Relaxed point defects in GaSi3C3N (Pm)

Each is one defect in a periodic cell, named by the atoms that it adds and removes. Nearby atoms may have rearranged, and its site needn't be the most stable one. Unless it was free, the lattice is the bulk crystal's, which may come from another functional.

One interstitial Mg atom (C24Ga8MgN8Si24), relaxed in r2SCAN with the lattice free:
65
Lattice="-5.085 -6.1957 -5.3895 5.085 -6.1957 5.3895 -5.1707 6.1957 5.4258" pbc="T T T"
C -3.284 -7.744 -2.729
Si -5.183 -4.681 -2.711
C -3.273 -4.704 -2.74
Si -2.67 -3.199 -1.877
C -5.781 -3.099 -1.912
Si -2.601 -6.212 -1.802
Si -7.655 -3.116 -1.814
Mg -1.445 -1.549 -0.682
Ga -5.099 -6.182 0.024
C -3.082 -6.187 0.031
Ga -5.152 -3.099 -0.003
C -3.123 -3.07 0.02
Ga -10.002 -0.057 -0.001
C -3.123 -0.028 0.02
Si -2.544 -7.744 0.927
Si -2.538 -4.615 0.924
Si -7.69 -1.549 0.929
N -0.715 -10.892 1.005
N -0.728 -7.744 1.01
N -0.715 -4.597 1.005
N -5.825 -4.649 1.062
N -5.852 -1.549 1.069
Si -2.779 -1.549 1.173
N -1.047 -1.549 1.276
C 1.812 -4.588 2.649
C -3.26 -7.744 2.7
Si -0.064 -7.744 2.669
C 1.859 -7.744 2.682
Si -5.195 -4.638 2.734
C -3.273 -4.632 2.7
Si -0.098 -4.612 2.678
Si -0.163 -1.549 2.746
Si -5.195 1.541 2.734
C -3.273 1.535 2.7
Si -5.276 -1.549 2.778
C -3.41 -1.549 2.866
C -0.696 -6.194 3.477
Si 2.415 -6.094 3.513
C -5.895 3.082 3.494
Si -2.57 -6.177 3.575
C -5.894 -3.112 3.553
C -0.748 -3.113 3.578
Si 2.484 -3.08 3.587
C -5.894 0.015 3.553
C -0.748 0.016 3.578
Si -2.633 -3.112 3.66
Si -2.633 0.015 3.66
Ga -0.067 -6.194 5.386
C -2.973 -6.145 5.399
Ga -5.167 -3.129 5.421
Ga -0.014 -3.111 5.414
C 2.003 -3.106 5.421
Ga -5.167 0.032 5.421
C -2.973 3.048 5.399
Ga -4.917 3.156 5.388
C -3.142 -3.101 5.468
C -3.142 0.004 5.468
Si 2.547 -4.678 6.314
Si -2.551 -4.633 6.335
Si -2.592 -1.549 6.341
Si -2.551 1.536 6.335
N -0.765 -1.549 6.415
N -0.74 -4.643 6.452
Si -0.072 -1.549 8.059
C -0.81 0.017 8.884
